Relaxed crystal structures

ZrNbO4 (C2/m), relaxed in r2SCAN+rVV10:
{"group": "C2/m", "cell": {"a": 13.421, "b": 3.877, "c": 6.854, "beta": 110.44}, "sites": [["Zr", "4i", 0.1923, 0, 0.2677], ["Nb", "4i", 0.0927, 0, 0.664], ["O", "4i", 0.0555, 0, 0.3324], ["O", "4i", 0.1424, 0, 0.9725], ["O", "4i", 0.2579, 0, 0.6492], ["O", "4i", 0.3732, 0, 0.3363]]}

ZrTaO4 (P21/c), relaxed in r2SCAN+rVV10:
{"group": "P2_1/c", "cell": {"a": 5.76, "b": 4.836, "c": 5.78, "beta": 113.94}, "sites": [["Zr", "2a", 0, 0, 0], ["Ta", "2d", 0.5, 0, 0.5], ["O", "4e", 0.1615, 0.1908, 0.3621], ["O", "4e", 0.3631, 0.7098, 0.6659]]}

ZrNbO4 (C2/m), relaxed in r2SCAN+rVV10:
{"group": "C2/m", "cell": {"a": 8.914, "b": 6.372, "c": 4.971, "beta": 94.08}, "sites": [["Nb", "4g", 0, 0.7098, 0], ["Zr", "4i", 0.196, 0, 0.4683], ["O", "8j", 0.1746, 0.2859, 0.271], ["O", "4i", 0.3932, 0, 0.223], ["O", "4i", 0.0384, 0, 0.7605]]}
